Relaxed surfaces of Na2CuP (Cmcm)

Miller indices refer to the conventional cell with roughly a = 8.6 Å, b = 6.8 Å, c = 5.3 Å. A slab's termination, or an adsorbate's site, needn't be the most stable one. Unless it was free, the lattice is the bulk crystal's, which may come from another functional.

A (100) slab (6 Cu, 12 Na and 6 P atoms), relaxed in r2SCAN:
24
Lattice="5.1857 0 0 0 6.9279 0 0 0 26.4403" pbc="T T F"
Na 1.296 2.33 7.553
Na 3.889 4.598 7.553
Cu 0 0 8.881
Cu 2.593 0 8.881
P 3.889 1.81 8.864
P 1.296 5.118 8.864
Na 1.296 2.491 10.43
Na 3.889 4.437 10.43
Na 3.889 0.986 11.71
Na 1.296 5.942 11.71
P 1.296 1.659 13.22
Cu 0 3.464 13.22
Cu 2.593 3.464 13.22
P 3.889 5.269 13.22
Na 3.889 0.986 14.73
Na 1.296 5.942 14.73
Na 1.296 2.491 16.01
Na 3.889 4.437 16.01
Cu 0 0 17.559
Cu 2.593 0 17.559
P 3.889 1.81 17.577
P 1.296 5.118 17.577
Na 1.296 2.33 18.888
Na 3.889 4.598 18.888

A (110) slab (6 Cu, 12 Na and 6 P atoms), relaxed in r2SCAN:
24
Lattice="5.1857 0 0 0 5.5356 0 0 0 30.7104" pbc="T T F"
Na 3.889 5.288 7.69
P 3.889 2.428 8.579
Na 1.296 3.627 9.04
Cu 2.604 1.229 9.961
Cu 5.175 1.229 9.961
Na 3.889 4.043 10.988
P 1.296 0.055 11.318
Na 1.296 2.771 12.492
Na 3.889 0.832 12.809
P 3.889 3.537 13.957
Na 1.296 5.11 14.35
Cu 0 2.401 15.355
Cu 2.593 2.401 15.355
Na 3.889 5.228 16.36
P 1.296 1.265 16.754
Na 1.296 3.97 17.902
Na 3.889 2.031 18.218
P 3.889 4.747 19.392
Na 1.296 0.759 19.722
Cu 0.011 3.572 20.749
Cu 2.582 3.572 20.749
Na 3.889 1.175 21.67
P 1.296 2.374 22.132
Na 1.296 5.049 23.02
